Relaxed structures: amorphous Si80Al15Ti5 oxynitride with 31% N

A learned potential made each cell by melting and quenching, and set its density. DFT then relaxed only the atoms.

A cell of the glass (Al5N15O35Si24Ti), relaxed in r2SCAN:
80
Lattice="10.1004 0 0 0 10.1004 0 0 0 10.1004" pbc="T T T"
O 5.922 9.925 0.038
O 9.249 5.858 0.203
Si 3.556 3.626 0.631
N 7.803 3.547 0.674
O 4.074 5.168 0.711
Si 3.149 6.486 0.797
O 0.742 1.011 1.071
O 4.828 2.737 1.083
Si 8.524 4.93 1.32
O 3.978 7.661 1.561
Si 6.337 9.782 1.61
Al 6.483 2.631 1.663
O 7.275 8.451 1.785
O 7.076 1.042 1.93
N 2.349 3.576 1.852
N 1.768 6.375 1.923
O 7.273 5.753 1.956
O 9.764 4.616 2.358
Si 1.297 4.809 2.421
O 5.047 9.633 2.606
Si 0.644 0.871 2.7
Si 7.243 7.167 2.788
Al 1.656 7.962 2.912
Si 4.462 8.165 3.048
O 0.642 9.361 2.957
O 9.454 1.774 3.201
Si 2.74 2.952 3.428
O 1.919 1.534 3.49
O 6.926 2.877 3.705
O 8.556 6.979 3.709
N 5.797 7.307 3.73
O 1.664 4.255 4.03
N 4.208 3.037 4.133
N 3.059 8.143 4.059
Si 8.515 2.523 4.292
Si 5.638 2.986 4.859
Al 8.662 5.783 4.992
N 9.023 3.915 5.204
O 6.828 9.2 5.288
Si 6.141 7.657 5.407
O 0.224 6.214 5.537
N 8.419 1.542 5.703
Si 3.271 8.517 5.742
O 3.439 0.037 5.764
O 5.683 1.466 5.834
Al 1.257 4.689 5.754
O 6.205 3.942 6.038
N 7.222 6.451 6.012
Si 7.17 0.452 6.107
N 4.665 7.701 6.303
O 2.728 5.318 6.475
Al 0.309 7.638 6.528
Si 4.174 1.123 6.648
Si 9.323 2.853 6.637
O 3.256 2.389 6.92
N 2.046 8.079 6.926
O 9.309 8.918 6.854
N 0.843 3.33 6.952
Si 6.601 5.23 7.006
Ti 3.748 6.35 7.465
N 7.139 0.051 7.746
O 5.255 5.479 7.862
Si 2.041 2.655 8.001
O 4.594 0.587 8.099
O 8.763 2.592 8.152
N 7.811 4.965 8.246
O 0.199 6.862 8.223
Si 8.446 9.182 8.205
O 1.38 1.288 8.615
Si 1.698 7.786 8.61
Si 6.029 0.745 8.831
Si 8.763 6.316 8.85
O 7.971 7.727 8.807
O 6.372 2.353 8.956
Si 7.683 3.365 9.09
N 2.864 6.807 9.239
O 2.806 3.378 9.273
O 9.234 10.044 9.339
O 1.404 8.99 9.638
Si 0.657 0.346 9.707

A cell of the glass (Al5N15O35Si24Ti), relaxed in r2SCAN:
80
Lattice="10.1004 0 0 0 10.1004 0 0 0 10.1004" pbc="T T T"
O 3.935 8.984 0.083
O 8.644 4.032 0.445
O 2.447 6.91 0.447
Si 4.041 7.366 0.434
N 9.664 1.343 0.69
O 1.005 9.058 0.676
O 6.032 2.993 0.756
Si 9.36 9.79 0.773
O 2.994 2.363 1.069
O 9.943 6.869 1.43
Si 1.318 7.565 1.409
O 0.9 3.5 1.844
O 4.509 6.86 1.878
Ti 9.265 3.365 1.994
O 7.194 6.425 1.954
N 8.41 9.048 2.008
O 6.128 0.573 2.058
Si 8.558 7.339 2.204
Al 6.254 2.289 2.3
Si 2.151 2.646 2.429
Si 5.804 6.754 2.818
O 1.977 7.723 2.873
Si 6.983 9.583 2.86
O 1.606 1.199 3.02
O 7.96 2.316 3.155
O 6.072 8.3 3.214
O 9.278 4.64 3.416
O 5.463 3.208 3.497
N 2.802 3.569 3.701
O 8.796 7.206 3.786
N 5.184 5.823 4.194
O 7.424 0.07 4.309
Si 4.424 4.141 4.254
Si 9.453 5.876 4.435
Si 1.175 0.699 4.518
Si 1.817 7.689 4.504
Si 8.168 1.465 4.59
O 9.755 1.232 4.794
O 0.858 6.405 4.798
O 1.238 9.205 4.793
Si 2.416 3.129 5.364
O 2.183 1.504 5.497
Si 4.829 6.868 5.541
N 3.159 7.374 5.56
O 5.99 8.032 5.745
O 8.635 5.685 5.809
N 3.932 3.742 5.86
O 7.481 1.997 5.979
O 1.12 3.701 6.23
N 4.695 6.184 7.175
O 9.782 7.699 7.206
Si 6.635 8.496 7.166
O 7.808 9.815 7.234
Si 8.847 6.376 7.267
Si 2.877 6.953 7.259
Si 7.414 1.456 7.538
Al 3.797 4.527 7.458
Si 0.967 4.347 7.767
N 2.22 5.485 7.762
N 7.32 7.03 7.837
O 5.436 9.025 8.039
Al 9.405 9.168 8.009
O 2.457 8.264 8.083
N 9.496 5.032 8.156
O 0.577 0.298 8.428
N 8.677 2.34 8.355
Si 6.011 6.044 8.372
N 6.019 1.554 8.52
N 6.676 4.432 8.627
N 1.256 2.968 8.917
Si 8.354 3.996 8.92
Al 4.839 0.162 9.049
N 4.07 3.514 8.953
O 3.155 0.921 9.077
Si 10.096 1.759 9.183
Si 5.69 3.103 9.298
Al 2.147 9.496 9.287
Si 2.828 2.544 9.542
O 5.123 6.591 9.618
O 8.761 9.042 9.583

A cell of the glass (Al5N15O35Si24Ti), relaxed in r2SCAN:
80
Lattice="10.1004 0 0 0 10.1004 0 0 0 10.1004" pbc="T T T"
O 5.532 8.082 0.02
Al 4.937 9.942 0.006
N 7.137 5.849 0.104
Ti 9.146 5.83 0.18
Si 6.972 4.238 0.589
O 0.675 9.243 0.656
O 8.591 3.974 0.783
Si 4.294 7.224 0.866
Si 9.334 8.578 0.948
Al 0.126 3.235 1.021
Si 2.256 9.509 0.997
O 0.684 4.941 1.117
O 3.067 8.089 1.363
N 9.577 7.062 1.595
O 5.076 0.059 1.734
O 8.388 9.634 1.704
N 5.967 4.027 2.028
O 4.964 6.575 2.214
N 2.414 0.37 2.383
Si 0.357 5.915 2.461
O 0.11 2.709 2.646
Si 4.849 5.065 2.727
Si 4.044 0.429 2.948
N 7.542 1.822 3.042
Si 8.04 0.179 3.112
O 1.726 6.441 3.111
Si 6.123 2.716 3.224
N 4.589 2.016 3.457
O 9.51 5.192 3.511
O 9.542 0.651 3.726
Si 9.087 2.325 3.71
Al 1.323 0.731 3.835
N 3.625 4.681 3.783
O 7.164 9.318 4.007
N 4.146 9.412 4.287
O 2.105 2.202 4.449
Si 3.501 2.963 4.449
O 6.342 3.676 4.541
Si 2.42 5.868 4.467
Al 5.725 8.611 4.539
N 9.111 2.973 5.247
Al 9.782 4.723 5.176
N 1.328 9.539 5.176
O 1.427 4.986 5.347
O 5.899 7.122 5.319
O 2.955 7.186 5.251
Si 2.892 8.855 5.37
N 4.168 3.181 6.011
Si 5.877 3.507 6.09
O 8.798 5.716 6.175
O 8.933 0.469 6.276
Si 0.163 9.608 6.481
Si 8.555 2.045 6.591
O 6.06 4.926 6.819
Si 5.949 6.532 6.812
O 9.681 8.121 6.758
O 3.37 9.271 6.897
N 6.839 2.35 6.974
Si 8.857 6.845 7.281
Si 3.341 3.335 7.507
O 1.993 2.494 7.635
O 4.617 6.893 7.653
N 7.195 7.234 7.747
N 0.966 0.037 7.943
O 9.468 2.344 7.903
O 2.927 4.877 7.887
Si 2.438 9.242 8.249
Si 0.8 1.719 8.424
Si 3.317 6.337 8.422
Si 6.017 2.132 8.514
O 4.496 2.739 8.486
O 2.244 7.566 8.453
O 9.612 6.183 8.599
O 6.014 0.617 9.029
Si 6.959 7.348 9.434
O 6.639 3.073 9.668
N 3.144 9.895 9.658
O 8.315 8.195 9.81
O 0.802 2.141 9.985
O 3.83 6.054 9.978
